Relaxed structures from a DFT study of Li on Ru's site at the intrinsic stacking fault on (111) in Ru (Fm-3m)

They can include metastable forms, forms that only their symmetry keeps from distorting, and reference structures, such as a clean host or a free molecule. Many lattices were held, and may come from another functional. Learned potentials proposed many of the starting structures, and made any amorphous part.

A periodic cell with the fault and a point defect at one site (1 Li and 131 Ru atoms), relaxed in r2SCAN:
132
Lattice="8.0307 -4.6366 0 0 9.2731 0 0 0 23.9451" pbc="T T T"
Ru 4.016 -2.32 0.045
Ru 6.692 -2.318 0.048
Ru 0.001 0 0.048
Ru 2.676 0 0.048
Ru 5.355 0 0.045
Ru 1.338 2.318 0.048
Ru 4.016 2.319 0.048
Ru 6.692 2.317 0.045
Ru -0.001 4.638 0.045
Ru 2.678 4.638 0.045
Ru 5.352 4.637 0.045
Ru 1.338 6.954 0.048
Ru 5.358 -3.09 2.231
Ru 8.03 -3.091 2.228
Ru 4.015 -0.772 2.237
Ru 6.694 -0.777 2.231
Ru 2.678 1.546 2.228
Ru 5.349 1.547 2.231
Ru 1.338 3.863 2.237
Ru 4.014 3.859 2.231
Ru 6.693 3.864 2.237
Ru 0.003 6.185 2.231
Ru 2.674 6.185 2.231
Ru 1.338 8.499 2.228
Ru 5.346 -1.541 4.416
Ru 8.03 -1.542 4.418
Ru 1.338 0.773 4.419
Ru 4.019 0.772 4.418
Ru 6.692 0.773 4.433
Ru 2.678 3.095 4.418
Ru 5.362 3.096 4.416
Ru 8.028 3.088 4.418
Ru 1.338 5.4 4.416
Ru 4.015 5.409 4.433
Ru 6.689 5.408 4.418
Ru 2.68 7.725 4.418
Ru 6.702 -2.324 6.622
Ru 0.008 0.005 6.591
Ru 2.669 0.005 6.591
Ru 5.362 -0.001 6.588
Ru 8.028 0.008 6.588
Ru 1.338 2.309 6.591
Ru 4.005 2.312 6.622
Ru 6.687 2.312 6.588
Ru 2.68 4.644 6.588
Ru 5.346 4.635 6.588
Ru 4.02 6.948 6.588
Ru 1.338 6.967 6.622
Ru 5.364 -3.082 8.804
Ru 8 -3.073 8.753
Ru 4.003 -0.766 8.82
Ru 6.69 -0.786 8.804
Ru 2.708 1.563 8.753
Ru 5.343 1.555 8.804
Ru 1.338 3.85 8.82
Ru 4.018 3.85 8.804
Ru 6.704 3.871 8.82
Ru 0.013 6.187 8.804
Ru 2.664 6.187 8.804
Ru 1.338 8.464 8.753
Li 1.338 0.773 10.894
Ru 6.699 -3.867 10.965
Ru 2.676 -1.538 10.965
Ru 5.355 -1.546 10.965
Ru 4.009 0.77 10.965
Ru 6.692 0.773 10.965
Ru 0.006 3.087 10.965
Ru 2.671 3.087 10.965
Ru 5.352 3.09 10.965
Ru 1.338 5.411 10.965
Ru 4.015 5.409 10.965
Ru 0.001 7.735 10.965
Ru 5.353 -3.09 13.07
Ru 1.338 -0.751 13.092
Ru 4.008 -0.768 13.063
Ru 6.691 -0.773 13.07
Ru 0.019 1.534 13.092
Ru 2.658 1.534 13.092
Ru 5.355 1.547 13.07
Ru 1.338 3.855 13.063
Ru 4.017 3.864 13.07
Ru 6.7 3.868 13.063
Ru 0.001 6.18 13.07
Ru 2.676 6.18 13.07
Ru 6.688 -3.845 15.236
Ru 5.363 -1.551 15.226
Ru 8.013 -1.551 15.236
Ru 1.338 0.773 15.217
Ru 4.02 0.791 15.236
Ru 6.692 0.773 15.236
Ru 2.695 3.086 15.236
Ru 5.345 3.086 15.226
Ru 1.338 5.42 15.226
Ru 4.015 5.409 15.236
Ru 0.014 7.715 15.236
Ru 2.663 7.715 15.236
Ru 4.011 -2.311 17.438
Ru 6.697 -2.321 17.431
Ru 2.687 -0.006 17.447
Ru 5.345 0 17.438
Ru 1.338 2.33 17.447
Ru 4.011 2.316 17.431
Ru 6.696 2.326 17.438
Ru 0.005 4.629 17.438
Ru 2.672 4.629 17.438
Ru 5.362 4.636 17.438
Ru 8.02 4.631 17.447
Ru 1.338 6.96 17.431
Ru 1.338 -0.769 19.614
Ru 4.016 -0.773 19.611
Ru 6.692 -0.77 19.615
Ru 0.003 1.544 19.614
Ru 2.674 1.544 19.614
Ru 5.356 1.544 19.615
Ru 8.028 1.544 19.615
Ru 1.338 3.865 19.611
Ru 4.015 3.867 19.615
Ru 6.692 3.863 19.611
Ru 2.679 6.181 19.615
Ru 5.351 6.181 19.615
Ru 6.692 -3.864 21.804
Ru 2.677 -1.545 21.804
Ru 5.354 -1.546 21.808
Ru 1.338 0.773 21.802
Ru 4.015 0.773 21.804
Ru 6.692 0.773 21.803
Ru 0 3.091 21.804
Ru 2.677 3.091 21.804
Ru 5.354 3.091 21.808
Ru 1.338 5.41 21.808
Ru 4.015 5.409 21.803
Ru 0 7.728 21.804

A periodic cell with the fault and a point defect at one site (1 Li and 131 Ru atoms), relaxed in r2SCAN:
132
Lattice="8.0307 -4.6366 0 0 9.2731 0 0 0 23.9451" pbc="T T T"
Ru 4.013 -2.317 0.046
Ru 6.695 -2.317 0.046
Ru 0.001 0 0.048
Ru 2.677 -0.001 0.045
Ru 5.353 0 0.048
Ru 1.338 2.319 0.045
Ru 4.016 2.319 0.045
Ru 6.69 2.319 0.046
Ru 0 4.634 0.046
Ru 2.677 4.636 0.048
Ru 5.353 4.634 0.046
Ru 1.341 6.956 0.046
Ru 5.354 -3.091 2.244
Ru 8.029 -3.095 2.228
Ru 4.02 -0.772 2.228
Ru 6.686 -0.769 2.227
Ru 2.677 1.546 2.228
Ru 5.356 1.542 2.228
Ru 1.341 3.867 2.228
Ru 4.013 3.867 2.228
Ru 6.698 3.867 2.227
Ru 0 6.182 2.244
Ru 2.677 6.175 2.227
Ru 1.334 8.501 2.228
Ru 5.357 -1.554 4.415
Ru 2.677 -1.537 4.443
Ru 1.345 0.777 4.418
Ru 4.009 0.777 4.418
Ru 6.701 0.774 4.415
Ru 0.008 3.087 4.443
Ru 2.677 3.083 4.418
Ru 5.346 3.087 4.443
Ru 8.027 3.083 4.415
Ru 1.333 5.417 4.415
Ru 4.021 5.417 4.415
Ru 6.683 5.411 4.415
Ru 4.005 -2.313 6.589
Ru 6.702 -2.312 6.589
Ru 0.021 0.012 6.617
Ru 2.677 -0.022 6.564
Ru 5.333 0.012 6.617
Ru 1.32 2.329 6.564
Ru 4.034 2.329 6.564
Ru 6.682 2.325 6.589
Ru -0.001 4.625 6.589
Ru 2.677 4.613 6.617
Ru 5.355 4.625 6.589
Ru 1.349 6.96 6.589
Ru 5.354 -3.091 8.809
Ru 7.998 -3.103 8.798
Ru 4.042 -0.796 8.798
Ru 6.689 -0.771 8.8
Li 2.677 1.546 8.752
Ru 5.387 1.534 8.798
Ru 1.332 3.898 8.798
Ru 4.022 3.898 8.798
Ru 6.695 3.866 8.8
Ru 0 6.182 8.809
Ru 2.677 6.179 8.8
Ru 1.312 8.478 8.798
Ru 2.677 -1.53 10.955
Ru 5.357 -1.547 10.966
Ru 1.351 0.78 10.973
Ru 4.002 0.78 10.973
Ru 6.695 0.771 10.966
Ru 0.013 3.083 10.955
Ru 2.677 3.076 10.973
Ru 5.341 3.084 10.955
Ru 8.028 3.09 10.966
Ru 1.339 5.412 10.966
Ru 4.015 5.412 10.966
Ru 6.69 5.407 10.966
Ru 5.354 -3.091 13.074
Ru 1.336 -0.771 13.072
Ru 4.018 -0.771 13.072
Ru 6.695 -0.774 13.061
Ru 0 1.543 13.072
Ru 2.677 1.546 13.076
Ru 5.353 1.543 13.072
Ru 1.341 3.865 13.072
Ru 4.013 3.865 13.072
Ru 6.69 3.862 13.061
Ru 0 6.182 13.074
Ru 2.677 6.185 13.061
Ru 2.677 -1.538 15.214
Ru 5.355 -1.544 15.238
Ru 1.332 0.769 15.237
Ru 4.021 0.769 15.237
Ru 6.691 0.771 15.238
Ru 0.007 3.087 15.214
Ru 2.677 3.098 15.237
Ru 5.347 3.087 15.214
Ru 8.03 3.093 15.238
Ru 1.341 5.409 15.238
Ru 4.013 5.409 15.238
Ru 6.693 5.407 15.238
Ru 4.017 -2.318 17.441
Ru 6.692 -2.32 17.441
Ru 2.677 0.004 17.441
Ru 5.357 -0.002 17.442
Ru 1.342 2.316 17.441
Ru 4.012 2.316 17.441
Ru 6.693 2.317 17.441
Ru 0.001 4.638 17.441
Ru 2.677 4.64 17.442
Ru 5.353 4.638 17.441
Ru 8.028 4.635 17.442
Ru 1.337 6.955 17.441
Ru 5.354 -3.091 19.607
Ru 1.341 -0.773 19.615
Ru 4.013 -0.773 19.615
Ru 6.694 -0.774 19.617
Ru 0 1.548 19.615
Ru 2.677 1.546 19.61
Ru 5.353 1.548 19.615
Ru 1.337 3.862 19.615
Ru 4.017 3.862 19.615
Ru 6.691 3.863 19.617
Ru 0 6.182 19.607
Ru 2.677 6.184 19.617
Ru 6.692 -3.864 21.805
Ru 2.677 -1.546 21.808
Ru 5.354 -1.546 21.805
Ru 1.338 0.772 21.807
Ru 4.016 0.772 21.807
Ru 6.693 0.773 21.805
Ru -0.001 3.091 21.808
Ru 2.677 3.092 21.807
Ru 5.355 3.091 21.808
Ru 1.338 5.41 21.805
Ru 4.015 5.41 21.805
Ru 0 7.727 21.805

A periodic cell with the fault and a point defect at one site (1 Li and 131 Ru atoms), relaxed in r2SCAN:
132
Lattice="8.0307 -4.6366 0 0 9.2731 0 0 0 23.9451" pbc="T T T"
Ru 4.009 -2.315 0.041
Ru 6.695 -2.315 0.043
Ru 0 0 0.042
Ru 2.678 -0.004 0.043
Ru 1.336 2.321 0.043
Ru 4.022 2.322 0.041
Ru 6.688 2.319 0.043
Ru 0 4.629 0.041
Ru 5.352 4.633 0.043
Ru 1.342 6.955 0.043
Ru 5.354 0 0.059
Ru 2.677 4.637 0.059
Ru 1.33 -0.768 2.232
Ru 4.027 -0.773 2.224
Ru 6.686 -0.763 2.224
Ru 0 1.536 2.232
Ru 5.348 1.535 2.224
Ru 1.344 3.874 2.224
Ru 4.004 3.864 2.224
Ru 6.701 3.869 2.232
Ru 2.683 6.172 2.224
Ru 5.364 -3.097 2.255
Ru 2.667 1.54 2.255
Ru 0 6.193 2.255
Ru 6.672 -3.852 4.392
Ru 5.352 -1.556 4.418
Ru 2.657 -1.534 4.444
Ru 1.358 0.784 4.392
Ru 4.007 0.779 4.418
Ru 6.702 0.777 4.418
Ru 0 3.068 4.444
Ru 2.679 3.081 4.418
Ru 5.374 3.103 4.444
Ru 1.329 5.413 4.418
Ru 4.024 5.416 4.418
Ru 0 7.705 4.392
Ru 4.016 -2.319 6.593
Ru 6.674 -2.29 6.595
Li 0 0 6.609
Ru 2.71 0.001 6.595
Ru 5.354 0 6.59
Ru 1.356 2.346 6.595
Ru 4.015 2.318 6.593
Ru 6.677 2.289 6.595
Ru 0 4.637 6.593
Ru 2.677 4.637 6.59
Ru 5.321 4.638 6.595
Ru 1.354 6.925 6.595
Ru 5.373 -3.102 8.787
Ru 1.363 -0.787 8.826
Ru 4.003 -0.778 8.804
Ru 6.703 -0.781 8.804
Ru 2.657 1.534 8.787
Ru 0 1.574 8.826
Ru 5.356 1.559 8.804
Ru 6.668 3.85 8.826
Ru 1.328 3.855 8.804
Ru 4.028 3.859 8.804
Ru 0 6.205 8.787
Ru 2.675 6.195 8.804
Ru 6.692 -3.864 10.964
Ru 2.672 -1.543 10.95
Ru 5.351 -1.547 10.965
Ru 1.338 0.773 10.964
Ru 4.016 0.776 10.965
Ru 6.695 0.771 10.965
Ru 0 3.086 10.95
Ru 2.68 3.09 10.965
Ru 5.359 3.094 10.95
Ru 1.336 5.408 10.965
Ru 4.015 5.412 10.965
Ru 0 7.728 10.964
Ru 5.355 -3.092 13.067
Ru 1.338 -0.773 13.072
Ru 4.014 -0.772 13.068
Ru 6.693 -0.774 13.068
Ru 0 1.545 13.072
Ru 2.675 1.545 13.067
Ru 5.355 1.547 13.068
Ru 1.338 3.862 13.068
Ru 4.017 3.864 13.068
Ru 6.693 3.864 13.072
Ru 0 6.184 13.067
Ru 2.676 6.183 13.068
Ru 6.697 -3.866 15.237
Ru 2.678 -1.546 15.227
Ru 5.35 -1.54 15.235
Ru 1.334 0.77 15.237
Ru 4.022 0.773 15.235
Ru 6.689 0.766 15.235
Ru 0 3.092 15.227
Ru 2.681 3.097 15.235
Ru 5.353 3.091 15.227
Ru 1.341 5.403 15.235
Ru 4.008 5.41 15.235
Ru 0 7.733 15.237
Ru 4.017 -2.319 17.436
Ru 6.691 -2.32 17.438
Ru 0 0 17.437
Ru 2.676 0.002 17.438
Ru 5.354 0 17.434
Ru 1.34 2.316 17.438
Ru 4.013 2.317 17.436
Ru 6.695 2.318 17.438
Ru 0 4.639 17.436
Ru 2.677 4.637 17.434
Ru 5.355 4.639 17.438
Ru 1.336 6.955 17.438
Ru 5.352 -3.09 19.612
Ru 1.34 -0.773 19.614
Ru 4.017 -0.773 19.611
Ru 6.692 -0.772 19.611
Ru 0 1.547 19.614
Ru 2.679 1.546 19.612
Ru 5.353 1.544 19.611
Ru 1.339 3.865 19.611
Ru 4.014 3.864 19.611
Ru 6.691 3.863 19.614
Ru 0 6.18 19.612
Ru 2.677 6.181 19.611
Ru 6.692 -3.864 21.802
Ru 2.677 -1.546 21.809
Ru 5.355 -1.548 21.802
Ru 1.339 0.773 21.802
Ru 4.013 0.773 21.802
Ru 6.694 0.775 21.802
Ru 0 3.092 21.809
Ru 2.676 3.089 21.802
Ru 5.353 3.091 21.809
Ru 1.337 5.411 21.802
Ru 4.018 5.41 21.802
Ru 0 7.727 21.802

A periodic cell with the fault and a point defect at one site (1 Li and 131 Ru atoms), relaxed in r2SCAN:
132
Lattice="8.0307 -4.6366 0 0 9.2731 0 0 0 23.9451" pbc="T T T"
Ru 4.007 -2.314 0.04
Ru 6.7 -2.314 0.04
Ru 2.677 -0.023 0.015
Ru 1.319 2.33 0.015
Ru 4.035 2.33 0.015
Ru 6.684 2.323 0.04
Ru 0 4.627 0.04
Ru 5.354 4.627 0.04
Ru 1.346 6.959 0.04
Ru 0.02 0.012 0.063
Ru 5.334 0.012 0.063
Ru 2.677 4.613 0.063
Ru 5.354 -3.091 2.231
Ru 7.997 -3.091 2.227
Ru 4.032 -0.802 2.227
Ru 6.693 -0.773 2.23
Li 2.677 1.546 2.229
Ru 5.388 1.545 2.227
Ru 1.322 3.893 2.227
Ru 4.032 3.893 2.227
Ru 6.691 3.863 2.23
Ru 0 6.182 2.231
Ru 2.677 6.183 2.23
Ru 1.321 8.471 2.227
Ru 6.701 -3.867 4.424
Ru 2.677 -1.523 4.401
Ru 5.353 -1.536 4.424
Ru 1.318 0.761 4.445
Ru 4.035 0.761 4.445
Ru 6.683 0.769 4.424
Ru 0.02 3.08 4.401
Ru 2.677 3.114 4.445
Ru 5.334 3.08 4.401
Ru 1.346 5.404 4.424
Ru 4.008 5.404 4.424
Ru 0.001 7.737 4.424
Ru 6.687 -2.316 6.597
Ru 0.007 0.004 6.571
Ru 2.677 0.006 6.591
Ru 5.347 0.004 6.571
Ru 8.026 0.004 6.597
Ru 1.343 2.315 6.591
Ru 4.01 2.315 6.591
Ru 6.698 2.321 6.597
Ru 2.677 4.628 6.571
Ru 5.359 4.64 6.597
Ru 1.338 6.949 6.597
Ru 4.016 6.949 6.597
Ru 5.354 -3.091 8.787
Ru 1.34 -0.774 8.804
Ru 4.014 -0.774 8.804
Ru 6.697 -0.775 8.804
Ru -0.001 1.548 8.804
Ru 2.677 1.546 8.804
Ru 5.355 1.548 8.804
Ru 1.336 3.863 8.804
Ru 4.018 3.863 8.804
Ru 6.688 3.861 8.804
Ru 0 6.182 8.787
Ru 2.677 6.188 8.804
Ru 6.692 -3.864 10.964
Ru 5.355 -1.546 10.964
Ru 8.03 -1.545 10.963
Ru 1.339 0.773 10.965
Ru 4.015 0.773 10.965
Ru 6.693 0.772 10.964
Ru 2.677 3.091 10.965
Ru 5.355 3.092 10.963
Ru 1.338 5.41 10.964
Ru 4.015 5.41 10.964
Ru -0.001 7.727 10.964
Ru 2.677 7.726 10.963
Ru 5.354 -3.091 13.071
Ru 1.338 -0.772 13.071
Ru 4.015 -0.772 13.071
Ru 6.692 -0.772 13.072
Ru 0 1.545 13.071
Ru 2.677 1.546 13.071
Ru 5.353 1.545 13.071
Ru 1.339 3.864 13.071
Ru 4.015 3.864 13.071
Ru 6.693 3.864 13.072
Ru 0 6.182 13.071
Ru 2.677 6.181 13.072
Ru 6.692 -3.863 15.235
Ru 5.353 -1.547 15.235
Ru 8.028 -1.544 15.236
Ru 1.338 0.772 15.237
Ru 4.016 0.772 15.237
Ru 6.693 0.774 15.235
Ru 2.677 3.092 15.237
Ru 5.356 3.092 15.236
Ru 1.337 5.409 15.235
Ru 4.017 5.409 15.235
Ru 0.001 7.726 15.235
Ru 2.677 7.725 15.236
Ru 4.014 -2.317 17.439
Ru 6.694 -2.317 17.439
Ru 2.677 0 17.438
Ru 5.355 -0.001 17.445
Ru 1.339 2.318 17.438
Ru 4.015 2.318 17.438
Ru 6.691 2.319 17.439
Ru 0 4.635 17.439
Ru 2.677 4.638 17.445
Ru 5.354 4.635 17.439
Ru 8.03 4.636 17.445
Ru 1.34 6.956 17.439
Ru 5.354 -3.091 19.627
Ru 8.029 -3.093 19.61
Ru 4.017 -0.773 19.61
Ru 6.688 -0.771 19.61
Ru 2.677 1.546 19.609
Ru 5.355 1.544 19.61
Ru 1.339 3.866 19.61
Ru 4.015 3.866 19.61
Ru 6.696 3.866 19.61
Ru 0 6.182 19.627
Ru 2.677 6.178 19.61
Ru 1.336 8.5 19.61
Ru 5.359 -1.552 21.799
Ru 2.677 -1.535 21.828
Ru 1.345 0.776 21.804
Ru 4.009 0.776 21.804
Ru 6.701 0.772 21.799
Ru 0.009 3.086 21.828
Ru 2.677 3.084 21.804
Ru 5.345 3.086 21.828
Ru 8.026 3.084 21.799
Ru 1.335 5.417 21.799
Ru 4.019 5.417 21.799
Ru 6.684 5.409 21.799

A periodic cell with the fault and a point defect at one site (1 Li and 131 Ru atoms), relaxed in r2SCAN:
132
Lattice="8.0307 -4.6366 0 0 9.2731 0 0 0 23.9451" pbc="T T T"
Ru 4.015 -2.318 0.044
Ru 6.676 -2.291 0.044
Li 0 0 0.044
Ru 2.709 0 0.044
Ru 5.354 0 0.044
Ru 1.354 2.346 0.044
Ru 4.015 2.318 0.044
Ru 6.676 2.291 0.044
Ru 0 4.637 0.044
Ru 2.677 4.637 0.044
Ru 5.322 4.637 0.044
Ru 1.354 6.927 0.044
Ru 5.374 -3.103 2.211
Ru 4.006 -0.778 2.233
Ru 6.702 -0.778 2.233
Ru 2.657 1.534 2.211
Ru 5.354 1.556 2.233
Ru 1.329 3.858 2.233
Ru 4.025 3.858 2.233
Ru 0 6.205 2.211
Ru 2.677 6.193 2.233
Ru 1.361 -0.786 2.256
Ru 0 1.571 2.256
Ru 6.67 3.851 2.256
Ru 6.7 -3.868 4.42
Ru 2.667 -1.54 4.397
Ru 5.35 -1.539 4.424
Ru 1.331 0.769 4.42
Ru 4.023 0.773 4.424
Ru 6.689 0.766 4.424
Ru 0 3.079 4.397
Ru 2.681 3.098 4.424
Ru 5.364 3.097 4.397
Ru 1.342 5.402 4.424
Ru 4.007 5.41 4.424
Ru 0 7.736 4.42
Ru 4.019 -2.32 6.597
Ru 6.69 -2.317 6.597
Ru 0 0 6.597
Ru 2.679 0.001 6.597
Ru 5.354 0 6.579
Ru 1.34 2.319 6.597
Ru 4.012 2.316 6.597
Ru 6.692 2.316 6.597
Ru 0 4.64 6.597
Ru 2.677 4.637 6.579
Ru 5.352 4.638 6.597
Ru 1.339 6.953 6.597
Ru 5.355 -3.092 8.797
Ru 1.339 -0.773 8.802
Ru 4.013 -0.774 8.8
Ru 6.694 -0.774 8.8
Ru 0 1.546 8.802
Ru 2.676 1.545 8.797
Ru 5.354 1.548 8.8
Ru 1.337 3.862 8.8
Ru 4.018 3.863 8.8
Ru 6.692 3.864 8.802
Ru 0 6.183 8.797
Ru 2.676 6.184 8.8
Ru 6.691 -3.863 10.963
Ru 2.677 -1.546 10.961
Ru 5.354 -1.545 10.964
Ru 1.339 0.773 10.963
Ru 4.015 0.772 10.964
Ru 6.692 0.773 10.964
Ru 0 3.092 10.961
Ru 2.676 3.091 10.964
Ru 5.353 3.091 10.961
Ru 1.339 5.41 10.964
Ru 4.016 5.409 10.964
Ru 0 7.726 10.963
Ru 5.353 -3.091 13.072
Ru 1.339 -0.773 13.071
Ru 4.015 -0.772 13.07
Ru 6.692 -0.773 13.07
Ru 0 1.547 13.071
Ru 2.677 1.546 13.072
Ru 5.354 1.545 13.07
Ru 1.339 3.863 13.07
Ru 4.016 3.864 13.07
Ru 6.691 3.863 13.071
Ru 0 6.181 13.072
Ru 2.676 6.182 13.07
Ru 6.692 -3.864 15.231
Ru 2.676 -1.545 15.237
Ru 5.354 -1.548 15.233
Ru 1.339 0.773 15.231
Ru 4.013 0.774 15.233
Ru 6.694 0.774 15.233
Ru 0 3.09 15.237
Ru 2.676 3.089 15.233
Ru 5.355 3.092 15.237
Ru 1.337 5.411 15.233
Ru 4.018 5.41 15.233
Ru 0 7.727 15.231
Ru 4.012 -2.316 17.437
Ru 6.692 -2.316 17.437
Ru 0 0 17.437
Ru 2.679 -0.001 17.437
Ru 1.339 2.32 17.437
Ru 4.019 2.32 17.437
Ru 6.69 2.317 17.437
Ru 0 4.633 17.437
Ru 5.352 4.636 17.437
Ru 1.34 6.954 17.437
Ru 5.354 0 17.455
Ru 2.677 4.637 17.455
Ru 5.364 -3.097 19.636
Ru 1.331 -0.769 19.614
Ru 4.023 -0.773 19.609
Ru 6.689 -0.766 19.609
Ru 0 1.537 19.614
Ru 2.667 1.54 19.636
Ru 5.35 1.539 19.609
Ru 1.342 3.871 19.609
Ru 4.007 3.863 19.609
Ru 6.7 3.868 19.614
Ru 0 6.194 19.636
Ru 2.681 6.175 19.609
Ru 6.67 -3.851 21.778
Ru 5.354 -1.556 21.8
Ru 2.657 -1.534 21.823
Ru 1.361 0.786 21.778
Ru 4.006 0.778 21.8
Ru 6.702 0.778 21.8
Ru 0 3.068 21.823
Ru 2.677 3.08 21.8
Ru 5.374 3.103 21.823
Ru 1.329 5.415 21.8
Ru 4.025 5.415 21.8
Ru 0 7.702 21.778
